Relaxed structures: WSe2 on BiBrTe

In the stack, the two sheets are strained by up to about 3% to share a cell.

The stack (Bi4Br4Se14Te4W7), relaxed in r2SCAN+rVV10:
33
Lattice="8.6521 0 0 -4.3261 7.4929 0 0 0 24.5706" pbc="T T F"
Br 0.001 2.495 7.018
Br 4.327 2.497 7.017
Br -2.166 6.243 7.018
Br 2.163 6.248 7.017
Bi -0.001 0 8.828
Bi 4.328 0.001 8.828
Bi 2.163 3.746 8.826
Bi 6.488 3.746 8.829
Te 6.482 1.247 10.566
Te 2.163 1.258 10.558
Te 0.003 4.995 10.568
Te 4.33 4.988 10.561
Se 2.163 0.52 14.235
Se -0.919 1.599 14.224
Se 4.635 2.667 14.215
Se 1.549 3.737 14.218
Se -1.549 4.808 14.221
Se 4.016 5.886 14.231
Se 0.927 6.949 14.218
W 0.309 0.171 15.912
W 5.872 1.241 15.899
W 2.784 2.311 15.903
W -0.307 3.383 15.902
W 5.252 4.451 15.903
W 2.162 5.523 15.904
W -0.925 6.589 15.906
Se 2.167 0.527 17.587
Se 7.724 1.601 17.584
Se 4.638 2.667 17.581
Se 1.547 3.737 17.583
Se -1.546 4.806 17.584
Se 4.016 5.878 17.587
Se 0.929 6.951 17.583
